Relaxed point defects in NbSeTeI2 (P-1)

Each is one defect in a periodic cell, named by the atoms that it adds and removes. Nearby atoms may have rearranged, and its site needn't be the most stable one. Unless it was free, the lattice is the bulk crystal's, which may come from another functional.

One interstitial H atom (HI20Nb10Se10Te10, charge +1), relaxed in r2SCAN+rVV10:
51
Lattice="-8.2521 4.4499 -6.9751 -9.8391 1.7723 6.9159 0.0299 12.4442 0.1692" pbc="T T T"
I -9.527 8.12 -5.312
I -9.551 13.193 -5.242
Se -8.12 4.423 -4.858
Se -10.919 6.251 -2.171
Se -3.688 6.234 -2.129
Se -14.544 12.461 -2.114
Se -7.273 12.455 -2.064
I -2.283 2.534 -1.619
I -5.863 3.677 -1.644
I -13.148 8.794 -1.619
I -5.884 8.8 -1.567
I -9.486 9.904 -1.599
I -2.244 9.954 -1.529
I -9.49 15.025 -1.523
I -13.098 16.131 -1.536
Te -8.694 6.241 -1.086
Te -1.46 6.236 -1.055
Te -15.959 6.237 -0.966
Te -12.314 12.454 -1.04
Te -5.054 12.453 -0.963
H -0.939 12.44 -0.117
Nb -0.04 1.577 0.013
Nb -10.828 4.712 -0.021
Nb -3.594 4.709 0.031
Nb -10.831 7.74 0.023
Nb -14.436 10.931 0.048
Nb -3.602 7.728 0.06
Nb -7.198 10.927 0.091
Nb -0.001 10.863 0.142
Nb -7.199 13.949 0.12
Nb -14.438 13.953 0.078
Te -12.956 6.208 1.095
Te -5.73 6.201 1.138
Te -16.579 12.427 1.151
Te -9.339 12.424 1.177
I -4.947 2.545 1.647
I -8.517 3.652 1.598
Te -2.217 12.399 1.569
I -15.815 8.754 1.675
I -8.544 8.764 1.711
I -12.158 9.863 1.682
I -4.897 9.851 1.739
I -12.168 14.989 1.762
I -15.764 16.087 1.753
Se -10.731 6.199 2.174
Se -3.507 6.202 2.225
Se -14.354 12.426 2.234
Se -7.123 12.42 2.281
Se -9.711 14.231 4.787
I -8.479 5.43 5.35
I -8.486 10.592 5.422

One interstitial H atom (HI20Nb10Se10Te10, charge -1), relaxed in r2SCAN+rVV10:
51
Lattice="-8.2521 4.4499 -6.9751 -9.8391 1.7723 6.9159 0.0299 12.4442 0.1692" pbc="T T T"
I -9.538 8.094 -5.29
I -9.542 13.195 -5.215
Se -8.063 4.431 -4.765
Se -10.964 6.237 -2.159
Se -3.634 6.225 -2.134
Se -14.491 12.46 -2.111
Se -7.287 12.463 -2.088
I -5.867 3.699 -1.665
I -13.108 8.901 -1.672
I -2.25 2.562 -1.591
I -5.876 8.795 -1.585
I -9.49 9.895 -1.603
I -13.07 16.034 -1.588
I -2.213 9.917 -1.523
I -9.497 15.043 -1.51
Te -15.736 6.231 -1.038
Te -8.763 6.232 -1.009
Te -1.424 6.233 -1.024
Te -12.28 12.451 -0.991
Te -5.056 12.465 -1.006
Nb -10.934 4.736 0.014
Nb -3.568 4.705 0.03
Nb -17.978 7.712 -0.017
Nb -10.934 7.702 0.042
Nb -3.568 7.733 0.052
Nb -14.431 10.938 0.053
Nb -7.197 10.941 0.069
Nb -14.427 13.949 0.08
Nb -7.196 13.956 0.104
Nb -17.952 17.176 0.116
Te -13.233 6.207 0.865
Te -5.72 6.208 1.1
Te -16.579 12.435 1.132
Te -9.337 12.435 1.15
Te -2.006 12.433 1.283
I -4.921 2.516 1.628
I -8.533 3.573 1.609
I -15.787 8.823 1.705
I -8.534 8.835 1.68
I -12.161 9.858 1.701
I -4.883 9.878 1.702
I -12.164 14.981 1.789
I -15.743 16.019 1.771
Se -10.659 6.206 2.239
Se -3.508 6.212 2.215
Se -14.364 12.43 2.242
Se -7.127 12.428 2.263
H -9.165 6.211 2.436
Se -9.8 14.233 4.972
I -8.447 5.451 5.349
I -8.451 10.587 5.413

One interstitial H atom (HI20Nb10Se10Te10, atomic moments summing to 0.8 μB), relaxed in r2SCAN+rVV10:
51
Lattice="-8.2521 4.4499 -6.9751 -9.8391 1.7723 6.9159 0.0299 12.4442 0.1692" pbc="T T T"
I -9.53 8.085 -5.289
I -9.536 13.203 -5.221
Se -8.072 4.434 -4.777
Se -10.961 6.246 -2.102
Se -3.643 6.225 -2.134
Se -14.495 12.46 -2.112
Se -7.295 12.466 -2.084
I -5.876 3.7 -1.657
I -13.109 8.891 -1.656
I -2.262 2.576 -1.603
I -5.891 8.784 -1.577
I -9.496 9.886 -1.585
I -13.057 16.024 -1.59
I -2.22 9.914 -1.521
I -9.511 15.044 -1.499
Te -15.779 6.237 -1.097
Te -1.428 6.237 -1.028
Te -12.281 12.451 -0.997
Te -5.057 12.461 -1.016
Te -8.769 6.229 -0.933
Nb -10.928 4.659 0.031
Nb -3.567 4.699 0.026
Nb -17.989 7.72 -0.024
Nb -3.568 7.736 0.053
Nb -10.92 7.784 0.072
Nb -14.442 10.942 0.054
Nb -7.187 10.941 0.075
Nb -14.439 13.947 0.079
Nb -7.187 13.954 0.108
Nb -17.959 17.171 0.106
Te -13.2 6.211 0.78
Te -5.709 6.208 1.111
Te -16.586 12.439 1.142
Te -9.332 12.434 1.161
Te -2.014 12.431 1.266
I -4.922 2.524 1.628
I -8.532 3.568 1.622
I -15.769 8.804 1.686
I -8.534 8.843 1.706
I -12.146 9.875 1.702
I -4.88 9.881 1.703
I -12.152 14.964 1.775
I -15.72 16.047 1.764
Se -10.645 6.201 2.215
Se -3.49 6.205 2.212
Se -14.369 12.428 2.245
Se -7.117 12.428 2.266
H -9.148 6.208 2.416
Se -9.832 14.237 4.96
I -8.445 5.451 5.349
I -8.46 10.578 5.41
